Relaxed crystal structures

Tb2TeS (R3m), relaxed in r2SCAN:
{"group": "R3m", "cell": {"a": 4.034, "c": 21.365}, "sites": [["Tb", "3a", 0, 0, 0], ["Tb", "3a", 0, 0, 0.1949], ["Te", "3a", 0, 0, 0.4301], ["S", "3a", 0, 0, 0.6002]]}

Tb2TeS (P63/mmc), relaxed in r2SCAN:
{"group": "P6_3/mmc", "cell": {"a": 4.059, "c": 14.021}, "sites": [["Tb", "4f", "1/3", "2/3", 0.6026], ["Te", "2c", "1/3", "2/3", 0.25], ["S", "2a", 0, 0, 0]]}

Y2SeS (R3m), relaxed in PBEsol:
{"group": "R3m", "cell": {"a": 3.851, "c": 20.419}, "sites": [["Y", "3a", 0, 0, 0], ["Y", "3a", 0, 0, 0.1846], ["Se", "3a", 0, 0, 0.4247], ["S", "3a", 0, 0, 0.594]]}

Zr2CTe (R3m), relaxed in r2SCAN:
{"group": "R3m", "cell": {"a": 3.547, "c": 20.045}, "sites": [["Zr", "3a", 0, 0, 0], ["Zr", "3a", 0, 0, 0.2146], ["Te", "3a", 0, 0, 0.4418], ["C", "3a", 0, 0, 0.6109]]}
